Relaxed point defects in Rb2In2Te3Se (Fmm2)

Each is one defect in a periodic cell, named by the atoms that it adds and removes. Nearby atoms may have rearranged, and its site needn't be the most stable one. Unless it was free, the lattice is the bulk crystal's, which may come from another functional.

In in place of one Te atom (In13Rb12Se6Te17, charge +2, atomic moments summing to 0.6 μB), relaxed in r2SCAN+rVV10:
48
Lattice="-12.2207 0 0 0 0 12.4143 0 10.9345 6.2071" pbc="T T T"
In -11.289 0.666 0.919
Rb -3.126 1.726 3.102
Rb -8.891 1.822 3.226
Te -6.02 3.622 4.067
Te -2.08 3.601 6.116
Te -3.916 7.254 6.149
In -11.965 8.85 6.125
In -12.144 1.804 6.153
Te -10.02 3.633 6.185
In -12.181 5.438 6.218
In -6.052 5.405 6.237
Te -8.199 7.263 6.172
In -6.047 9.069 6.214
Te -2.032 10.843 6.167
In -6.045 1.841 6.261
Se -12.148 0.019 8.086
Se -6.101 10.883 8.149
Se -6.067 3.647 8.193
Se -12.16 7.209 8.171
Rb -3.103 1.782 9.113
Rb -9.112 1.798 9.249
Rb -9.083 5.436 9.245
Rb -3.019 5.436 9.198
Rb -9.06 9.086 9.211
Rb -2.979 9.061 9.236
Te -12.127 10.925 10.142
Te -12.213 3.651 10.156
Te -6.034 7.236 10.23
In -1.356 2.61 12.311
Te -4.066 3.587 12.325
In -12.054 5.511 12.335
Te -2.01 7.294 12.329
In -6.136 1.645 12.381
Te -8.194 3.572 12.42
Te -9.941 7.315 12.356
In -12.105 9.137 12.401
In -6.047 9.064 12.396
Te -8.169 10.904 12.424
Te -3.925 10.894 12.356
In -6.224 5.583 12.455
Se -0.109 3.737 14.327
Se -6.062 7.321 14.387
Rb -3.088 5.473 15.41
Rb -2.959 9.068 15.413
Rb -9.054 5.439 15.471
Rb -9.161 9.073 15.478
Te -12.192 7.127 16.349
Te -6.11 10.824 16.417

In in place of one Te atom (In13Rb12Se6Te17, charge +4, atomic moments summing to 0.6 μB), relaxed in r2SCAN+rVV10:
48
Lattice="-12.2207 0 0 0 0 12.4143 0 10.9345 6.2071" pbc="T T T"
Se -6.068 0.039 2.031
Se -12.205 3.827 2.195
Rb -9.147 1.806 2.952
Rb -3.109 1.789 3.26
Te -6.036 3.626 4.029
In -12.119 1.878 6.054
Te -3.946 0.002 6.226
In -6.074 1.84 6.22
Te -9.896 3.601 6.183
Te -1.941 3.783 6.167
In -6.095 5.318 6.231
Te -8.079 7.289 6.2
Te -3.917 7.323 6.221
In -11.918 5.487 6.319
In -6.036 9.207 6.303
In -1.213 8.316 6.502
Se -0.049 0.016 8.018
Se -5.995 3.632 8.186
Se -12.156 7.166 8.383
Rb -3.091 1.891 9.108
Rb -8.866 1.868 9.217
Rb -9.081 9.106 9.195
Rb -9.018 5.423 9.278
Rb -2.932 5.431 9.282
Rb -3.133 9.138 9.486
Te -12.173 10.886 10.215
Te -6.016 7.234 10.255
Te -12.066 3.351 10.407
In -12.104 9.038 12.322
Te -8.205 10.932 12.348
Te -3.914 3.612 12.393
Te -8.083 3.655 12.412
Te -1.946 7.156 12.386
Te -9.89 7.307 12.392
In -6.072 9.09 12.392
In -6.04 1.741 12.459
In -11.931 5.443 12.505
In -6.087 5.614 12.508
In -1.203 2.615 12.723
Se -6.001 7.367 14.414
Rb -3.086 9.051 15.318
Rb -8.875 9.059 15.426
Rb -9.027 5.501 15.497
Rb -2.984 5.507 15.496
Te -6.013 10.905 16.497
Te -12.084 7.562 16.596
In -11.855 10.89 16.919
Te -2.178 10.933 18.515

In in place of one Te atom (In13Rb12Se6Te17, charge -2, atomic moments summing to 0.4 μB), loosely relaxed in r2SCAN+rVV10:
48
Lattice="-12.2207 0 0 0 0 12.4143 0 10.9345 6.2071" pbc="T T T"
Rb -2.988 1.797 2.928
Rb -9.208 1.918 3.127
Te -6.1 3.597 4.003
Te -8.183 0.001 6.18
Te -3.946 0.001 6.179
In -12.213 1.804 6.185
In -6.061 1.868 6.233
Te -2.129 3.634 6.192
Te -10.113 3.678 6.173
In -6.102 5.418 6.178
In -0.039 5.579 6.248
Te -3.912 7.189 6.166
Te -8.172 7.329 6.162
In -5.963 9.137 6.239
In -11.755 9.186 6.203
Se -12.174 0.055 8.158
Se -6.101 3.668 8.161
Se -12.199 7.286 8.202
Se -5.983 10.818 8.256
Rb -9.112 1.896 9.188
Rb -9.267 5.534 9.213
Rb -2.934 9.072 9.163
Rb -3.044 5.406 9.325
Rb -9.101 9.113 9.276
Rb -2.985 1.797 9.361
Te -6.085 7.245 10.218
Te -12.173 10.929 10.213
Te -0.029 3.655 10.253
In -9.548 0.139 12.362
In -6.705 1.54 12.442
Te -4.3 3.418 12.375
Te -8.45 3.854 12.37
In -0.023 5.416 12.413
In -6.158 5.476 12.435
Te -10.103 7.308 12.359
Te -2.134 7.349 12.372
In -6.058 9.055 12.382
In -12.204 9.177 12.436
In -11.858 1.836 12.582
Se -6.078 7.316 14.354
Se -0.052 3.827 14.465
Rb -3.072 5.437 15.349
Rb -9.144 9.106 15.434
Rb -9.193 5.514 15.488
Rb -2.923 9.117 15.528
Te -12.202 7.232 16.424
Te -5.993 10.818 16.381
Te -1.892 10.904 18.596

In in place of one Rb atom (In13Rb11Se6Te18, charge +2), relaxed in r2SCAN+rVV10:
48
Lattice="-12.2207 0 0 0 0 12.4143 0 10.9345 6.2071" pbc="T T T"
Te -10.095 0.018 0.097
In -7.555 1.689 2.918
Rb -2.917 1.856 3.035
Rb -9.384 5.307 3.09
Te -5.934 3.737 4.086
Te -8.183 0.372 5.539
In -6.266 9.058 6.001
In -12.216 1.79 6.154
Te -2.151 3.638 6.178
Te -10.13 3.675 6.205
Te -4.131 7.243 6.15
Te -8.417 7.284 6.163
In -5.898 1.941 6.316
In -0.039 5.522 6.283
In -0.017 9.092 6.265
In -6.306 5.485 6.443
Se -5.844 10.929 8.005
Se -12.215 0.034 8.133
Se -0.083 7.323 8.219
Se -6.18 3.636 8.283
Rb -9.275 1.767 9.237
Rb -2.939 1.774 9.234
Rb -3.029 5.468 9.229
Rb -3.032 9.057 9.219
Rb -9.377 5.463 9.332
Rb -9.352 9.035 9.25
Te -6.264 7.08 10.211
Te -12.206 10.932 10.214
Te -0.022 3.592 10.3
In -5.855 1.739 12.15
In -6.191 9.085 12.175
Te -4.001 10.862 12.349
Te -2.132 0.027 12.395
Te -3.985 3.753 12.372
In -0.111 5.447 12.423
Te -10.184 7.271 12.416
Te -2.219 7.324 12.381
In -0.066 9.17 12.399
In -12.212 1.889 12.55
In -6.202 5.513 12.587
Te -8.179 3.27 12.842
Se -6.305 7.511 14.299
Se -0.092 3.734 14.413
Rb -9.342 9.102 15.42
Rb -2.962 5.513 15.452
Rb -3.014 9.108 15.467
Te -6.161 10.863 16.261
Te -0.048 7.295 16.509

One Rb vacancy (In32Rb31Se16Te48, charge -1), relaxed in r2SCAN+rVV10:
127
Lattice="12.2207 0 -12.4143 -12.2207 0 -12.4143 12.2207 14.5793 0" pbc="T T T"
Se 6.104 7.261 -22.885
Rb 2.906 5.036 -21.786
Rb 9.164 9.115 -21.79
Rb 9.182 12.759 -21.791
Te 0.015 0.025 -20.812
Te 6.098 3.603 -20.813
Te 6.104 10.913 -20.803
In 6.122 5.396 -18.654
Te 3.987 7.251 -18.658
Te 8.23 7.289 -18.657
Te 10.098 10.934 -18.659
Te 14.341 10.964 -18.653
Te 8.223 14.575 -18.653
Te 3.987 0.018 -18.572
In 0.009 1.773 -18.622
In 6.096 1.867 -18.616
Te -2.128 3.642 -18.645
Te 2.119 3.622 -18.572
In 0.015 5.485 -18.565
In 6.09 9.132 -18.611
In 12.235 9.085 -18.618
In 6.11 12.701 -18.62
In 12.209 12.823 -18.647
Se 6.126 3.655 -16.665
Se 12.225 7.3 -16.669
Se 6.102 10.924 -16.669
Se 12.2 14.57 -16.664
Se -0.002 7.299 -16.642
Rb -3.052 1.828 -15.581
Rb 3.057 1.827 -15.552
Rb 9.155 1.824 -15.579
Rb -3.059 5.476 -15.579
Rb 3.059 5.474 -15.568
Rb 9.157 5.476 -15.589
Rb 3.055 9.116 -15.58
Rb 9.16 9.116 -15.594
Rb 15.272 9.118 -15.58
Rb 3.059 12.767 -15.579
Rb 9.178 12.759 -15.587
Rb 15.263 12.758 -15.569
Te 0 3.644 -14.578
Te 12.201 3.635 -14.606
Te 6.108 7.291 -14.588
Te 0.001 10.929 -14.604
Te 12.227 10.912 -14.586
Te 6.131 14.573 -14.609
Te 18.331 14.562 -14.581
Te -10.096 0.043 -12.468
Te -8.237 3.602 -12.47
Te -3.99 3.647 -12.458
Te 10.067 7.316 -12.451
Te 22.321 14.576 -12.454
In -6.112 1.769 -12.397
In 6.106 1.773 -12.401
In 0.003 1.867 -12.392
In 12.223 1.872 -12.384
Te 3.985 3.647 -12.434
Te 8.217 3.648 -12.445
In 0.001 5.433 -12.397
In 12.156 5.417 -12.421
In -6.146 5.48 -12.42
In 6.105 5.517 -12.396
Te 14.32 7.237 -12.426
Te -2.121 7.298 -12.44
Te 2.115 7.309 -12.435
In 18.338 9.044 -12.406
In 6.098 9.085 -12.405
In 12.229 9.135 -12.394
In -0.01 9.176 -12.397
Te 8.259 10.908 -12.447
Te 16.213 10.913 -12.437
Te 20.449 10.925 -12.441
Te 4.007 10.987 -12.425
In 0.034 12.74 -12.426
In 12.22 12.7 -12.402
In 6.17 12.805 -12.414
In 18.327 12.787 -12.392
Te 10.111 14.576 -12.444
Te 14.341 14.57 -12.43
Se 12.09 3.663 -10.474
Se 6.101 7.305 -10.456
Se 12.227 10.921 -10.452
Se -0.002 10.966 -10.469
Se 6.238 14.568 -10.476
Se 0.004 3.652 -10.447
Se 18.324 14.574 -10.449
Rb -3.05 1.83 -9.378
Rb 3.051 1.826 -9.365
Rb 9.156 1.821 -9.378
Rb -3.076 5.476 -9.377
Rb 3.064 5.509 -9.368
Rb 9.15 5.479 -9.373
Rb 15.321 8.976 -9.366
Rb 9.164 9.117 -9.368
Rb 3.007 9.255 -9.365
Rb 15.263 12.723 -9.369
Rb 9.173 12.753 -9.369
Rb 3.204 13.192 -9.37
Te 6.103 3.643 -8.386
Te 12.224 7.242 -8.368
Te 0.006 7.289 -8.388
Te 6.1 10.964 -8.366
Te 12.227 14.568 -8.386
In 0.003 1.777 -6.201
In 6.106 1.864 -6.195
Te -2.116 3.644 -6.243
Te 2.12 3.652 -6.245
In 6.096 5.43 -6.199
In -0.003 5.516 -6.198
Te 3.984 7.307 -6.24
Te 8.217 7.295 -6.238
In 12.22 9.045 -6.203
In 6.104 9.175 -6.193
Te 10.108 10.927 -6.243
Te 14.342 10.914 -6.242
In 6.09 12.733 -6.154
In 12.23 12.79 -6.195
Te 8.233 14.577 -6.225
Te 16.209 14.569 -6.246
Se 6.102 3.648 -4.254
Se 12.229 14.577 -4.255
Se 6.111 10.927 -4.223
Rb 3.055 1.826 -3.182
Rb 3.046 5.465 -3.163
Rb 9.162 9.116 -3.158
Rb 9.172 12.76 -3.164
Te 6.109 7.277 -2.19
